Relaxed structures: amorphous Hf0.5Sc0.5O1.27N0.32 on 4H-SiC

The learned potential PET-MAD made the insulator by melting and quenching. DFT then relaxed each cell, the stacks only partly.

A periodic stack with two interfaces, and hydrogen caps where the channel is cut (C120H24Hf19N15O56Sc19Si120), relaxed in r2SCAN:
373
Lattice="9.2284 5.328 0 -9.2284 5.328 0 0 0 43.7623" pbc="T T T"
Si 3.051 5.341 0.015
Si -4.607 7.99 0.003
Si 1.542 2.717 0.054
Si -0.018 5.325 0.058
Si 6.167 5.329 0.349
C -3.079 1.795 0.578
C -0.002 1.807 0.625
C 3.07 1.785 0.615
C -4.643 4.433 0.561
C -1.561 4.445 0.633
C 4.609 4.449 0.626
C -3.071 7.114 0.609
C -0.003 7.107 0.615
C 3.063 7.102 0.626
C -1.518 9.767 0.584
C 1.521 9.771 0.604
C 1.539 4.466 0.674
Si -3.076 1.788 2.534
Si 0.004 1.785 2.504
Si -7.687 4.441 2.485
Si -4.627 4.439 2.472
Si -1.542 4.442 2.504
Si 1.535 4.448 2.535
Si -6.153 7.093 2.501
Si -3.07 7.096 2.49
Si -0.001 7.103 2.495
Si 3.066 7.108 2.502
Si -1.526 9.76 2.532
Si 4.609 4.438 2.554
C -1.538 0.888 3.142
C 1.538 0.888 3.142
C -6.152 3.552 3.142
C -3.076 3.552 3.142
C 0 3.552 3.142
C 3.076 3.552 3.142
C 6.152 3.552 3.142
C -4.614 6.216 3.142
C -1.538 6.216 3.142
C 1.538 6.216 3.142
C 4.614 6.216 3.142
C 0 8.88 3.142
Si -1.538 0.888 5.036
Si 1.538 0.888 5.036
Si -6.152 3.552 5.036
Si -3.076 3.552 5.036
Si 0 3.552 5.036
Si 3.076 3.552 5.036
Si 6.152 3.552 5.036
Si -4.614 6.216 5.036
Si -1.538 6.216 5.036
Si 1.538 6.216 5.036
Si 4.614 6.216 5.036
Si 0 8.88 5.036
C -3.076 1.776 5.666
C 0 1.776 5.666
C 3.076 1.776 5.666
C -7.69 4.44 5.666
C -4.614 4.44 5.666
C -1.538 4.44 5.666
C 1.538 4.44 5.666
C 4.614 4.44 5.666
C 7.69 4.44 5.666
C -3.076 7.104 5.666
C 0 7.104 5.666
C 3.076 7.104 5.666
Si -3.076 1.776 7.554
Si 0 1.776 7.554
Si 3.076 1.776 7.554
Si -7.69 4.44 7.554
Si -4.614 4.44 7.554
Si -1.538 4.44 7.554
Si 1.538 4.44 7.554
Si 4.614 4.44 7.554
Si 7.69 4.44 7.554
Si -3.076 7.104 7.554
Si 0 7.104 7.554
Si 3.076 7.104 7.554
C 0 0 8.178
C -4.614 2.664 8.178
C -1.538 2.664 8.178
C 1.538 2.664 8.178
C 4.614 2.664 8.178
C -6.152 5.328 8.178
C -3.076 5.328 8.178
C 0 5.328 8.178
C 3.076 5.328 8.178
C 6.152 5.328 8.178
C -1.538 7.992 8.178
C 1.538 7.992 8.178
Si 0 0 10.071
Si -4.614 2.664 10.071
Si -1.538 2.664 10.071
Si 1.538 2.664 10.071
Si 4.614 2.664 10.071
Si -6.152 5.328 10.071
Si -3.076 5.328 10.071
Si 0 5.328 10.071
Si 3.076 5.328 10.071
Si 6.152 5.328 10.071
Si -1.538 7.992 10.071
Si 1.538 7.992 10.071
C -3.076 1.776 10.702
C 0 1.776 10.702
C 3.076 1.776 10.702
C -7.69 4.44 10.702
C -4.614 4.44 10.702
C -1.538 4.44 10.702
C 1.538 4.44 10.702
C 4.614 4.44 10.702
C 7.69 4.44 10.702
C -3.076 7.104 10.702
C 0 7.104 10.702
C 3.076 7.104 10.702
H -3.076 1.776 11.772
H 0 1.776 11.772
H 3.076 1.776 11.772
H -7.69 4.44 11.772
H -4.614 4.44 11.772
H -1.538 4.44 11.772
H 1.538 4.44 11.772
H 4.614 4.44 11.772
H 7.69 4.44 11.772
H -3.076 7.104 11.772
H 0 7.104 11.772
H 3.076 7.104 11.772
H -3.076 1.776 15.632
H 0 1.776 15.632
H 3.076 1.776 15.632
H -7.69 4.44 15.632
H -4.614 4.44 15.632
H -1.538 4.44 15.632
H 1.538 4.44 15.632
H 4.614 4.44 15.632
H 7.69 4.44 15.632
H -3.076 7.104 15.632
H 0 7.104 15.632
H 3.076 7.104 15.632
C -3.076 1.776 16.702
C 0 1.776 16.702
C 3.076 1.776 16.702
C -7.69 4.44 16.702
C -4.614 4.44 16.702
C -1.538 4.44 16.702
C 1.538 4.44 16.702
C 4.614 4.44 16.702
C 7.69 4.44 16.702
C -3.076 7.104 16.702
C 0 7.104 16.702
C 3.076 7.104 16.702
Si 0 0 17.333
Si -4.614 2.664 17.333
Si -1.538 2.664 17.333
Si 1.538 2.664 17.333
Si 4.614 2.664 17.333
Si -6.152 5.328 17.333
Si -3.076 5.328 17.333
Si 0 5.328 17.333
Si 3.076 5.328 17.333
Si 6.152 5.328 17.333
Si -1.538 7.992 17.333
Si 1.538 7.992 17.333
C 0 0 19.227
C -4.614 2.664 19.227
C -1.538 2.664 19.227
C 1.538 2.664 19.227
C 4.614 2.664 19.227
C -6.152 5.328 19.227
C -3.076 5.328 19.227
C 0 5.328 19.227
C 3.076 5.328 19.227
C 6.152 5.328 19.227
C -1.538 7.992 19.227
C 1.538 7.992 19.227
Si -3.076 1.776 19.85
Si 0 1.776 19.85
Si 3.076 1.776 19.85
Si -7.69 4.44 19.85
Si -4.614 4.44 19.85
Si -1.538 4.44 19.85
Si 1.538 4.44 19.85
Si 4.614 4.44 19.85
Si 7.69 4.44 19.85
Si -3.076 7.104 19.85
Si 0 7.104 19.85
Si 3.076 7.104 19.85
C -3.076 1.776 21.738
C 0 1.776 21.738
C 3.076 1.776 21.738
C -7.69 4.44 21.738
C -4.614 4.44 21.738
C -1.538 4.44 21.738
C 1.538 4.44 21.738
C 4.614 4.44 21.738
C 7.69 4.44 21.738
C -3.076 7.104 21.738
C 0 7.104 21.738
C 3.076 7.104 21.738
Si -1.538 0.888 22.369
Si 1.538 0.888 22.369
Si -6.152 3.552 22.369
Si -3.076 3.552 22.369
Si 0 3.552 22.369
Si 3.076 3.552 22.369
Si 6.152 3.552 22.369
Si -4.614 6.216 22.369
Si -1.538 6.216 22.369
Si 1.538 6.216 22.369
Si 4.614 6.216 22.369
Si 0 8.88 22.369
C -1.538 0.888 24.262
C 1.538 0.888 24.262
C -6.152 3.552 24.262
C -3.076 3.552 24.262
C 0 3.552 24.262
C 3.076 3.552 24.262
C 6.152 3.552 24.262
C -4.614 6.216 24.262
C -1.538 6.216 24.262
C 1.538 6.216 24.262
C 4.614 6.216 24.262
C 0 8.88 24.262
Si -0.002 1.773 24.886
Si -4.613 4.437 24.892
Si -1.531 4.438 24.893
Si 1.539 4.438 24.893
Si 4.615 4.439 24.898
Si -6.151 7.103 24.878
Si -3.078 7.098 24.895
Si 0.006 7.106 24.899
Si 3.08 7.095 24.919
Si 6.146 7.102 24.899
Si -1.537 9.764 24.885
Si 1.54 9.763 24.897
C -0.008 1.759 26.782
C -7.679 4.434 26.793
C -4.609 4.43 26.774
C -1.513 4.431 26.795
C 1.541 4.417 26.771
C 4.629 4.424 26.793
C -6.153 7.099 26.755
C -3.079 7.078 26.799
C 0.018 7.105 26.786
C 3.095 7.072 26.834
C 6.142 7.1 26.8
C -1.534 9.758 26.76
Si -1.542 2.649 27.384
Si 1.532 2.639 27.383
Si -6.137 5.339 27.403
Si -3.071 5.291 27.396
Si 0.041 5.328 27.397
Si 6.167 5.319 27.404
Si -4.626 7.969 27.362
Si -1.535 7.983 27.417
Si 1.569 7.982 27.438
Si -0.001 10.639 27.37
Si -4.617 2.67 27.453
Si 3.079 5.267 27.48
O -1.613 2.597 29.042
O 1.575 2.563 29.01
O -2.962 5.175 29.05
O -6.095 5.375 29.025
O -0.063 10.606 29.042
O 4.549 2.684 29.056
O -4.607 2.839 29.108
O 6.236 5.272 29.052
O 0.111 5.45 29.059
N -1.575 7.981 29.133
N 2.977 5.084 29.185
N 1.626 8.005 29.196
Sc -1.526 6.105 30.149
Hf 6.015 3.612 30.214
Hf 0.07 8.904 30.248
Sc -1.146 1.19 30.349
Hf 2.899 3.198 30.321
Sc -3.042 3.497 30.336
Sc -6.064 3.926 30.271
Hf 1.758 6.19 30.274
O 7.632 4.515 31.255
O -1.442 4.438 31.42
O -0.064 7.081 31.353
O -2.851 7.09 31.474
O 0.097 2.099 31.634
N 4.558 4.075 31.583
O 1.684 4.422 31.573
N 1.389 9.735 31.623
O -2.726 1.727 31.657
N -4.508 4.189 31.724
O -6.301 6.95 31.837
O 2.871 6.919 31.916
Sc -4.471 6.149 32.28
Hf 0.044 3.95 32.707
Hf 1.284 0.801 32.798
Hf 3.407 5.028 33
Hf 6.746 5.19 32.973
Sc -1.338 7.211 33.047
Sc -4.029 2.649 33.055
Sc 1.984 8.44 33.17
O -0.778 0.458 33.766
N 5.052 5.892 33.867
O -2.466 8.719 33.901
O -1.031 5.395 33.975
O 0.302 7.823 34.022
O 0.685 2.579 34.127
O 1.566 5.185 34.149
O -7.021 5.006 34.207
O -3.672 6.216 34.189
O 3.539 3.451 34.34
O 3.66 8.09 34.424
N -2.659 2.95 34.884
Sc -4.003 8.089 35.022
Hf -2.554 4.929 35.361
Hf -0.859 1.598 35.528
Sc 0.535 6.454 35.484
Sc 1.889 3.668 35.612
Hf 5.085 6.769 35.752
Sc -6.238 4.105 35.914
O 6.778 5.999 36.524
O -1.177 5.875 36.609
O 1.528 7.989 36.599
O 0.158 0.302 36.68
N 0.132 2.948 36.702
O -4.085 5.115 36.756
O 2.89 2.432 36.9
O 1.505 5.338 36.962
O -3.548 7.954 36.955
O 4.09 8.029 37.015
O 4.264 5.467 37.052
O -6.674 5.271 37.467
Hf 1.235 1.639 37.93
Sc 6.187 4.488 37.926
Sc 0.643 9.379 37.943
Hf -5.051 6.58 37.951
Hf 2.759 6.685 38.018
Hf -0.193 4.369 38.185
Sc -3.929 3.629 38.445
Sc -1.86 6.76 38.386
O -1.149 8.617 38.498
N -2.102 4.296 38.862
O -8.619 5.564 39.345
O -3.565 7.043 39.331
O 1.767 8.245 39.299
O 4.261 7.498 39.514
N 0.703 3.101 39.573
O -4.976 4.827 39.561
O 2.86 5.349 39.565
O -6.285 7.023 39.557
O 5.846 5.029 39.685
N -0.049 5.935 39.675
Sc 4.493 5.895 40.688
Sc 0.029 7.801 40.707
Hf 1.44 4.643 40.794
Hf 3.111 8.795 40.823
Hf 1.301 1.24 40.924
Sc -1.645 4.426 40.951
Hf -4.535 6.416 41
N -6.266 5.413 41.905
N -3.136 5.363 41.989
N 1.608 7.994 41.98
O 0.074 0.196 42.118
O 4.598 2.706 42.147
O -1.558 2.764 42.079
O 3.067 5.219 42.143
O 4.494 7.807 42.067
O -1.407 8.01 42.069
O 1.547 2.874 42.165
O -0.006 5.211 42.18
Si 0.022 0.045 43.729
Si -1.521 2.696 43.689
Si -6.199 5.337 43.667
Si -3.091 5.332 43.691
Si -1.528 7.968 43.674
Si 1.526 7.993 43.682
Si 4.569 7.974 43.713

A periodic stack with two interfaces, and hydrogen caps where the channel is cut (C120H24Hf19N15O56Sc19Si120), relaxed in r2SCAN:
373
Lattice="9.2284 5.328 0 -9.2284 5.328 0 0 0 43.6596" pbc="T T T"
Si 1.539 2.667 -0.001
Si 4.613 2.677 0.019
Si -9.215 5.329 0.001
Si -1.529 7.989 0.046
Si 1.562 7.973 0.067
C -3.077 1.776 0.626
C 0.011 1.773 0.61
C 3.081 1.782 0.622
C -7.684 4.441 0.63
C -4.612 4.444 0.598
C -1.543 4.429 0.61
C 1.533 4.449 0.585
C 7.693 4.448 0.607
C 4.619 4.451 0.612
C -3.075 7.102 0.609
C -0.002 7.1 0.642
C 3.088 7.089 0.644
Si 0.003 1.774 2.505
Si 3.077 1.776 2.513
Si -7.689 4.443 2.517
Si -4.612 4.439 2.5
Si -1.541 4.435 2.501
Si 1.536 4.443 2.497
Si 4.615 4.445 2.509
Si 7.691 4.444 2.512
Si -3.076 7.101 2.513
Si -0.002 7.1 2.522
Si 3.081 7.097 2.519
Si 6.151 7.103 2.505
C -1.538 0.888 3.142
C 1.538 0.888 3.142
C -6.152 3.552 3.142
C -3.076 3.552 3.142
C 0 3.552 3.142
C 3.076 3.552 3.142
C 6.152 3.552 3.142
C -4.614 6.216 3.142
C -1.538 6.216 3.142
C 1.538 6.216 3.142
C 4.614 6.216 3.142
C 0 8.88 3.142
Si -1.538 0.888 5.036
Si 1.538 0.888 5.036
Si -6.152 3.552 5.036
Si -3.076 3.552 5.036
Si 0 3.552 5.036
Si 3.076 3.552 5.036
Si 6.152 3.552 5.036
Si -4.614 6.216 5.036
Si -1.538 6.216 5.036
Si 1.538 6.216 5.036
Si 4.614 6.216 5.036
Si 0 8.88 5.036
C -3.076 1.776 5.666
C 0 1.776 5.666
C 3.076 1.776 5.666
C -7.69 4.44 5.666
C -4.614 4.44 5.666
C -1.538 4.44 5.666
C 1.538 4.44 5.666
C 4.614 4.44 5.666
C 7.69 4.44 5.666
C -3.076 7.104 5.666
C 0 7.104 5.666
C 3.076 7.104 5.666
Si -3.076 1.776 7.554
Si 0 1.776 7.554
Si 3.076 1.776 7.554
Si -7.69 4.44 7.554
Si -4.614 4.44 7.554
Si -1.538 4.44 7.554
Si 1.538 4.44 7.554
Si 4.614 4.44 7.554
Si 7.69 4.44 7.554
Si -3.076 7.104 7.554
Si 0 7.104 7.554
Si 3.076 7.104 7.554
C 0 0 8.178
C -4.614 2.664 8.178
C -1.538 2.664 8.178
C 1.538 2.664 8.178
C 4.614 2.664 8.178
C -6.152 5.328 8.178
C -3.076 5.328 8.178
C 0 5.328 8.178
C 3.076 5.328 8.178
C 6.152 5.328 8.178
C -1.538 7.992 8.178
C 1.538 7.992 8.178
Si 0 0 10.071
Si -4.614 2.664 10.071
Si -1.538 2.664 10.071
Si 1.538 2.664 10.071
Si 4.614 2.664 10.071
Si -6.152 5.328 10.071
Si -3.076 5.328 10.071
Si 0 5.328 10.071
Si 3.076 5.328 10.071
Si 6.152 5.328 10.071
Si -1.538 7.992 10.071
Si 1.538 7.992 10.071
C -3.076 1.776 10.702
C 0 1.776 10.702
C 3.076 1.776 10.702
C -7.69 4.44 10.702
C -4.614 4.44 10.702
C -1.538 4.44 10.702
C 1.538 4.44 10.702
C 4.614 4.44 10.702
C 7.69 4.44 10.702
C -3.076 7.104 10.702
C 0 7.104 10.702
C 3.076 7.104 10.702
H -3.076 1.776 11.772
H 0 1.776 11.772
H 3.076 1.776 11.772
H -7.69 4.44 11.772
H -4.614 4.44 11.772
H -1.538 4.44 11.772
H 1.538 4.44 11.772
H 4.614 4.44 11.772
H 7.69 4.44 11.772
H -3.076 7.104 11.772
H 0 7.104 11.772
H 3.076 7.104 11.772
H -3.076 1.776 15.632
H 0 1.776 15.632
H 3.076 1.776 15.632
H -7.69 4.44 15.632
H -4.614 4.44 15.632
H -1.538 4.44 15.632
H 1.538 4.44 15.632
H 4.614 4.44 15.632
H 7.69 4.44 15.632
H -3.076 7.104 15.632
H 0 7.104 15.632
H 3.076 7.104 15.632
C -3.076 1.776 16.702
C 0 1.776 16.702
C 3.076 1.776 16.702
C -7.69 4.44 16.702
C -4.614 4.44 16.702
C -1.538 4.44 16.702
C 1.538 4.44 16.702
C 4.614 4.44 16.702
C 7.69 4.44 16.702
C -3.076 7.104 16.702
C 0 7.104 16.702
C 3.076 7.104 16.702
Si 0 0 17.333
Si -4.614 2.664 17.333
Si -1.538 2.664 17.333
Si 1.538 2.664 17.333
Si 4.614 2.664 17.333
Si -6.152 5.328 17.333
Si -3.076 5.328 17.333
Si 0 5.328 17.333
Si 3.076 5.328 17.333
Si 6.152 5.328 17.333
Si -1.538 7.992 17.333
Si 1.538 7.992 17.333
C 0 0 19.227
C -4.614 2.664 19.227
C -1.538 2.664 19.227
C 1.538 2.664 19.227
C 4.614 2.664 19.227
C -6.152 5.328 19.227
C -3.076 5.328 19.227
C 0 5.328 19.227
C 3.076 5.328 19.227
C 6.152 5.328 19.227
C -1.538 7.992 19.227
C 1.538 7.992 19.227
Si -3.076 1.776 19.85
Si 0 1.776 19.85
Si 3.076 1.776 19.85
Si -7.69 4.44 19.85
Si -4.614 4.44 19.85
Si -1.538 4.44 19.85
Si 1.538 4.44 19.85
Si 4.614 4.44 19.85
Si 7.69 4.44 19.85
Si -3.076 7.104 19.85
Si 0 7.104 19.85
Si 3.076 7.104 19.85
C -3.076 1.776 21.738
C 0 1.776 21.738
C 3.076 1.776 21.738
C -7.69 4.44 21.738
C -4.614 4.44 21.738
C -1.538 4.44 21.738
C 1.538 4.44 21.738
C 4.614 4.44 21.738
C 7.69 4.44 21.738
C -3.076 7.104 21.738
C 0 7.104 21.738
C 3.076 7.104 21.738
Si -1.538 0.888 22.369
Si 1.538 0.888 22.369
Si -6.152 3.552 22.369
Si -3.076 3.552 22.369
Si 0 3.552 22.369
Si 3.076 3.552 22.369
Si 6.152 3.552 22.369
Si -4.614 6.216 22.369
Si -1.538 6.216 22.369
Si 1.538 6.216 22.369
Si 4.614 6.216 22.369
Si 0 8.88 22.369
C -1.538 0.888 24.262
C 1.538 0.888 24.262
C -6.152 3.552 24.262
C -3.076 3.552 24.262
C 0 3.552 24.262
C 3.076 3.552 24.262
C 6.152 3.552 24.262
C -4.614 6.216 24.262
C -1.538 6.216 24.262
C 1.538 6.216 24.262
C 4.614 6.216 24.262
C 0 8.88 24.262
Si 0.001 1.767 24.903
Si -7.682 4.437 24.911
Si -4.618 4.443 24.912
Si -1.549 4.433 24.862
Si 1.546 4.43 24.863
Si 4.615 4.441 24.915
Si 7.686 4.442 24.9
Si -6.148 7.098 24.907
Si -3.083 7.105 24.915
Si -0.007 7.11 24.855
Si 3.084 7.109 24.908
Si 6.155 7.097 24.895
C 0.005 1.769 26.787
C -4.61 4.438 26.793
C -1.553 4.422 26.789
C 1.542 4.419 26.801
C 4.602 4.443 26.806
C -6.145 7.096 26.781
C -3.076 7.099 26.796
C -0.018 7.103 26.783
C 3.081 7.11 26.802
C 6.162 7.095 26.769
C 1.547 9.746 26.81
C -1.536 9.765 26.779
Si -0.013 5.309 27.051
Si -1.533 2.639 27.41
Si 1.547 2.617 27.427
Si -4.588 2.672 27.428
Si -6.138 5.322 27.431
Si 6.152 5.318 27.396
Si -1.577 8.003 27.427
Si 1.543 7.968 27.417
Si 0.01 10.645 27.448
Si -3.088 5.335 27.498
Si 3.072 5.346 27.466
Si -4.609 7.987 27.476
O -1.573 2.634 29.049
O -4.474 2.604 29.05
O 1.619 2.578 29.065
N -9.184 5.329 29.148
O 6.17 5.325 29.073
O -6.141 5.398 29.086
O 1.333 7.821 29.051
O -1.536 8.111 29.067
N -3.091 5.268 29.169
N 2.938 5.375 29.165
N -4.588 7.988 29.179
Sc -1.483 0.957 30.203
Sc 4.588 6.297 30.239
Sc -0.014 8.863 30.218
Sc -7.604 6.19 30.327
Sc -2.913 3.634 30.44
Hf 3.032 3.568 30.414
Hf -4.511 6.138 30.359
Sc -3.064 8.776 30.442
Hf 1.577 6.265 30.575
N 1.425 4.475 31.428
O 6.159 6.96 31.354
O 3.088 7.149 31.416
N 3.089 1.8 31.53
O -4.553 4.399 31.46
N 4.618 4.422 31.533
O 7.751 4.545 31.462
O 0.074 7.245 31.52
O -0.014 1.556 31.615
O 1.383 9.812 31.623
O -1.494 4.176 31.709
O -3.399 7.218 31.691
Sc -6.098 3.594 32.309
Hf 0.058 3.422 32.393
Sc 5.798 5.59 32.947
Hf -0.086 10.524 32.996
Hf 4.398 2.577 33.089
Hf -0.1 7.017 33.544
O 5.861 3.735 33.99
O 4.53 6.416 34.071
O 7.582 5.926 34.162
N -0.199 8.899 34.234
O 1.063 0.737 34.447
O 2.906 3.248 34.446
N 1.513 6.217 34.373
N 2.993 8.892 34.394
O -0.148 3.501 34.455
O -1.598 6.23 34.459
O -4.884 6.351 34.513
O -3.029 3.749 34.562
Hf -4.624 4.483 35.339
Hf 3.213 6.972 35.288
Sc 1.529 4.463 35.418
Hf 7.106 4.168 35.49
Hf -1.561 4.63 35.569
Hf 1.347 9.532 35.566
Sc -0.452 1.618 35.662
Hf 3.021 1.86 35.967
O -6.341 5.233 36.64
O 5.957 5.269 36.616
O -0.386 10.414 36.584
O 1.206 2.508 36.668
O 2.852 5.476 36.717
O -4.791 2.92 36.844
O -3.134 5.123 36.832
O -1.536 2.825 36.939
O 0.103 5.024 36.9
O -1.843 8.099 36.95
N 1.348 8.148 37.072
N 4.359 2.691 37.162
Sc 4.454 4.651 37.629
Sc -3.282 6.938 37.722
Sc -0.382 8.926 38.055
Sc 1.359 6.282 38.187
Hf -3.221 3.324 38.254
Sc 0.089 3.323 38.271
Sc -6.312 3.665 38.319
O -1.569 4.282 39.238
O 2.993 7.103 39.196
N -4.607 4.448 39.255
O 1.587 4.383 39.274
N -0.133 7.141 39.499
O 6.008 7.051 39.492
O 0.006 1.748 39.6
O 1.32 9.738 39.563
O 4.55 4.481 39.773
N -3.079 7.025 39.803
O -1.473 9.695 39.823
O 3.093 1.805 39.937
Hf -1.386 5.806 40.492
Sc 1.45 0.874 40.648
Sc -1.627 1.173 40.641
Hf -4.637 5.847 40.638
Sc 4.291 6.648 40.618
Hf 2.783 3.693 40.657
Hf -3.087 8.855 40.708
Hf 0.238 8.609 40.858
O -1.538 2.539 42.023
O 1.61 2.66 42.002
O 4.634 2.738 42.01
O 3.125 5.287 41.971
O 6.181 5.32 41.969
O -6.179 5.403 42.008
O -3.061 5.387 41.977
O -0.148 5.381 42.007
O 4.56 7.939 42.033
O -1.519 8.026 42.017
O 0.036 10.615 41.978
O 1.555 7.95 42.107
Si -1.542 2.65 43.625
Si -3.066 5.314 43.639
Si -0.024 5.329 43.626
Si 3.078 5.336 43.639
Si 6.154 5.35 43.643
Si 4.614 7.986 43.639
Si -6.153 5.328 43.655
